Relaxed crystal structures

Cs3KCl4 (Pm-3m), relaxed in PBE:
{"group": "Pm-3m", "cell": {"a": 6.95}, "sites": [["K", "1a", 0, 0, 0], ["Cs", "3c", 0, 0.5, 0.5], ["Cl", "1b", 0.5, 0.5, 0.5], ["Cl", "3d", 0.5, 0, 0]]}

K2PdBr4 (P4/mmm), relaxed in PBE:
{"group": "P4/mmm", "cell": {"a": 7.54, "c": 4.432}, "sites": [["K", "2e", 0, 0.5, 0.5], ["Pd", "1a", 0, 0, 0], ["Br", "4j", 0.2318, 0.2318, 0]]}

Cs3KPd (Pm-3m), relaxed in PBE:
{"group": "Pm-3m", "cell": {"a": 7.107}, "sites": [["K", "1a", 0, 0, 0], ["Cs", "3c", 0, 0.5, 0.5], ["Pd", "1b", 0.5, 0.5, 0.5]]}

Cs2KCl (P4/nmm), relaxed in PBE:
{"group": "P4/nmm", "origin": 2, "cell": {"a": 6.519, "c": 15.709}, "sites": [["Cs", "2a", 0.75, 0.25, 0], ["Cs", "2c", 0.25, 0.25, 0.2798], ["Cl", "2c", 0.25, 0.25, 0.0637], ["K", "2c", 0.25, 0.25, 0.5827]]}

Pd3I4Cl2 (I4122), relaxed in PBE:
{"group": "I4_122", "cell": {"a": 15.076, "c": 13.155}, "sites": [["Pd", "4a", 0, 0, 0], ["Pd", "8d", 0.1809, 0.1809, 0], ["Cl", "8f", 0.2683, 0.25, 0.125], ["I", "16g", 0.0938, 0.0885, 0.134]]}

PdI4Cl2 (I41md), relaxed in PBE:
{"group": "I4_1md", "cell": {"a": 12.647, "c": 21.12}, "sites": [["Pd", "4a", 0, 0, 0], ["I", "8b", 0, 0.2085, -0.0036], ["I", "8b", 0, 0.2632, 0.1268], ["Cl", "8b", 0, 0.3169, 0.2516]]}

PdI5Cl (Ima2), relaxed in PBE:
{"group": "Ima2", "cell": {"a": 12.899, "b": 21.913, "c": 12.598}, "sites": [["Pd", "4b", 0.25, 0.1296, 0], ["I", "8c", 0.0454, 0.1316, -0.0022], ["I", "4a", 0, 0, -0.0005], ["I", "4b", 0.25, 0.1193, 0.2061], ["I", "4b", 0.25, 0.2454, 0.2642], ["Cl", "4b", 0.25, 0.1351, 0.814]]}

K4I3Cl (Pm-3m), relaxed in PBE:
{"group": "Pm-3m", "cell": {"a": 7.031}, "sites": [["Cl", "1a", 0, 0, 0], ["I", "3c", 0, 0.5, 0.5], ["K", "1b", 0.5, 0.5, 0.5], ["K", "3d", 0.5, 0, 0]]}
